Relaxed surfaces of PTe7Pt8 (P-4m2)

Miller indices refer to the conventional cell with roughly a = 7.7 Å, c = 6.8 Å. A slab's termination, or an adsorbate's site, needn't be the most stable one. Unless it was free, the lattice is the bulk crystal's, which may come from another functional.

A (101) slab (2 P, 16 Pt and 14 Te atoms), relaxed in r2SCAN with the first 16 atoms held:
32
Lattice="7.8432 0 0 0 10.2974 0 0 0 23.113" pbc="T T F"
Pt 1.955 0.23 9.521
Pt 5.888 0.23 9.521
Pt 0 3.896 10.629
Te 0 1.296 10.775
Te 3.922 1.337 10.822
Pt 3.922 3.942 10.849
Te 0 6.485 10.822
Te 3.922 6.552 10.901
Pt 1.847 7.668 12.212
Pt 5.996 7.668 12.212
Pt 0 0.736 13.317
Te 0 3.431 13.284
Pt 3.922 0.945 13.398
Te 3.922 3.498 13.363
P 0 8.647 13.363
Te 3.922 8.687 13.411
Te 3.981 5.052 7.334
Te 0.017 9.657 8.002
Te 3.878 9.414 8.145
P 7.821 4.802 8.32
Pt 0.2 7.077 8.35
Pt 2.912 7.049 8.581
Pt 5.759 4.153 8.839
Pt 2.11 4.284 8.835
Pt 5.882 4.78 14.441
Pt 1.944 4.667 14.496
Pt 0.44 8.312 15.516
Te 0.007 5.807 15.823
Pt 3.42 8.316 15.819
Te 0.483 0.567 15.888
Te 3.876 5.78 15.882
Te 3.356 0.609 15.981

A (101) slab (2 P, 16 Pt and 14 Te atoms), relaxed in r2SCAN with the first 22 atoms held:
32
Lattice="7.8432 0 0 0 10.2974 0 0 0 23.113" pbc="T T F"
Te 3.356 0.609 5.882
Te 0.483 0.567 5.975
Te 0.007 5.807 6.04
Te 3.876 5.78 5.981
Pt 3.42 8.316 6.044
Pt 0.44 8.312 6.347
Pt 1.944 4.667 7.367
Pt 5.882 4.78 7.422
Pt 0 0.736 8.546
Pt 3.922 0.945 8.465
Te 3.922 3.498 8.5
P 0 8.647 8.5
Te 3.922 8.687 8.452
Te 0 3.431 8.579
Pt 1.847 7.668 9.651
Pt 5.996 7.668 9.651
Te 3.922 1.337 11.041
Pt 3.922 3.942 11.014
Te 0 6.485 11.041
Te 3.922 6.552 10.962
Te 0 1.296 11.088
Pt 0 3.896 11.234
Pt 5.863 0.15 12.352
Pt 1.974 0.276 12.409
Pt 5.762 4.158 13.02
Pt 2.108 4.263 13.029
Pt 2.891 7.025 13.278
P 7.824 4.805 13.545
Pt 0.193 7.082 13.514
Te 3.871 9.384 13.738
Te 0.014 9.655 13.881
Te 3.981 5.04 14.527

A (101) slab with H added as an adsorbate (1 H, 2 P, 16 Pt and 14 Te atoms), relaxed in r2SCAN with the first 22 atoms held:
33
Lattice="7.8432 0 0 0 10.2974 0 0 0 23.113" pbc="T T F"
Te 3.356 0.609 5.882
Te 0.483 0.567 5.975
Te 0.007 5.807 6.04
Te 3.876 5.78 5.981
Pt 3.42 8.316 6.044
Pt 0.44 8.312 6.347
Pt 1.944 4.667 7.367
Pt 5.882 4.78 7.422
Pt 0 0.736 8.546
Pt 3.922 0.945 8.465
Te 3.922 3.498 8.5
P 0 8.647 8.5
Te 3.922 8.687 8.452
Te 0 3.431 8.579
Pt 1.847 7.668 9.651
Pt 5.996 7.668 9.651
Te 3.922 1.337 11.041
Pt 3.922 3.942 11.014
Te 0 6.485 11.041
Te 3.922 6.552 10.962
Te 0 1.296 11.088
Pt 0 3.896 11.234
Pt 5.86 0.099 12.305
Pt 1.965 0.204 12.353
Pt 5.768 4.126 13.01
Pt 2.08 4.202 13.014
Pt 2.878 6.943 13.269
P 7.821 4.752 13.543
Pt 0.158 7.01 13.72
Te 3.867 9.31 13.678
Te 7.841 9.632 13.842
Te 3.961 4.95 14.524
H 0.269 7.103 15.287

A (101) slab with H added as an adsorbate (1 H, 2 P, 16 Pt and 14 Te atoms), relaxed in r2SCAN with the first 22 atoms held:
33
Lattice="7.8432 0 0 0 10.2974 0 0 0 23.113" pbc="T T F"
Te 3.356 0.609 5.882
Te 0.483 0.567 5.975
Te 0.007 5.807 6.04
Te 3.876 5.78 5.981
Pt 3.42 8.316 6.044
Pt 0.44 8.312 6.347
Pt 1.944 4.667 7.367
Pt 5.882 4.78 7.422
Pt 0 0.736 8.546
Pt 3.922 0.945 8.465
Te 3.922 3.498 8.5
P 0 8.647 8.5
Te 3.922 8.687 8.452
Te 0 3.431 8.579
Pt 1.847 7.668 9.651
Pt 5.996 7.668 9.651
Te 3.922 1.337 11.041
Pt 3.922 3.942 11.014
Te 0 6.485 11.041
Te 3.922 6.552 10.962
Te 0 1.296 11.088
Pt 0 3.896 11.234
Pt 5.873 0.161 12.348
Pt 1.966 0.412 12.526
Pt 5.814 3.993 13.026
Pt 2.067 3.794 13.096
H 1.922 2.108 13.219
Pt 3.197 6.921 13.399
Pt 0.365 6.916 13.519
P 0.019 4.662 13.574
Te 3.896 9.387 13.733
Te 0.008 9.496 13.808
Te 3.932 4.699 14.543

A (101) slab with CO added as an adsorbate (1 C, 1 O, 2 P, 16 Pt and 14 Te atoms), relaxed in r2SCAN with the first 22 atoms held:
34
Lattice="7.8432 0 0 0 10.2974 0 0 0 23.113" pbc="T T F"
Te 3.356 0.609 5.882
Te 0.483 0.567 5.975
Te 0.007 5.807 6.04
Te 3.876 5.78 5.981
Pt 3.42 8.316 6.044
Pt 0.44 8.312 6.347
Pt 1.944 4.667 7.367
Pt 5.882 4.78 7.422
Pt 0 0.736 8.546
Pt 3.922 0.945 8.465
Te 3.922 3.498 8.5
P 0 8.647 8.5
Te 3.922 8.687 8.452
Te 0 3.431 8.579
Pt 1.847 7.668 9.651
Pt 5.996 7.668 9.651
Te 3.922 1.337 11.041
Pt 3.922 3.942 11.014
Te 0 6.485 11.041
Te 3.922 6.552 10.962
Te 0 1.296 11.088
Pt 0 3.896 11.234
Pt 5.864 0.118 12.307
Pt 1.97 0.181 12.323
Pt 2.099 4.186 13.04
Pt 5.724 3.929 13.059
Pt 3.096 6.804 13.356
P 7.784 4.606 13.506
Te 3.874 9.255 13.646
Pt 0.065 6.932 13.689
Te 0.008 9.624 13.798
Te 3.965 4.704 14.669
C 7.776 6.936 15.55
O 7.666 6.914 16.686

A (101) slab (2 P, 16 Pt and 14 Te atoms), relaxed in HSE06+D4 with the first 22 atoms held:
32
Lattice="7.8432 0 0 0 10.2974 0 0 0 23.113" pbc="T T F"
Te 3.356 0.609 5.882
Te 0.483 0.567 5.975
Te 0.007 5.807 6.04
Te 3.876 5.78 5.981
Pt 3.42 8.316 6.044
Pt 0.44 8.312 6.347
Pt 1.944 4.667 7.367
Pt 5.882 4.78 7.422
Pt 0 0.736 8.546
Pt 3.922 0.945 8.465
Te 3.922 3.498 8.5
P 0 8.647 8.5
Te 3.922 8.687 8.452
Te 0 3.431 8.579
Pt 1.847 7.668 9.651
Pt 5.996 7.668 9.651
Te 3.922 1.337 11.041
Pt 3.922 3.942 11.014
Te 0 6.485 11.041
Te 3.922 6.552 10.962
Te 0 1.296 11.088
Pt 0 3.896 11.234
Pt 5.865 0.142 12.296
Pt 1.974 0.266 12.356
Pt 5.748 4.205 12.991
Pt 2.102 4.293 13
Pt 2.825 7.046 13.198
P 7.814 4.84 13.497
Pt 0.12 7.11 13.481
Te 3.871 9.36 13.642
Te 0.01 9.678 13.816
Te 3.97 5.127 14.445

A (101) slab with H added as an adsorbate (1 H, 2 P, 16 Pt and 14 Te atoms), relaxed in HSE06+D4 with the first 22 atoms held:
33
Lattice="7.8432 0 0 0 10.2974 0 0 0 23.113" pbc="T T F"
Te 3.356 0.609 5.882
Te 0.483 0.567 5.975
Te 0.007 5.807 6.04
Te 3.876 5.78 5.981
Pt 3.42 8.316 6.044
Pt 0.44 8.312 6.347
Pt 1.944 4.667 7.367
Pt 5.882 4.78 7.422
Pt 0 0.736 8.546
Pt 3.922 0.945 8.465
Te 3.922 3.498 8.5
P 0 8.647 8.5
Te 3.922 8.687 8.452
Te 0 3.431 8.579
Pt 1.847 7.668 9.651
Pt 5.996 7.668 9.651
Te 3.922 1.337 11.041
Pt 3.922 3.942 11.014
Te 0 6.485 11.041
Te 3.922 6.552 10.962
Te 0 1.296 11.088
Pt 0 3.896 11.234
Pt 5.863 0.088 12.237
Pt 1.968 0.21 12.305
Pt 2.061 4.212 12.982
Pt 5.775 4.187 12.967
Pt 2.829 6.944 13.2
P 7.823 4.82 13.491
Te 3.865 9.276 13.57
Pt 0.107 7.065 13.67
Te 7.837 9.659 13.773
Te 3.947 4.984 14.45
H 0.239 7.194 15.227
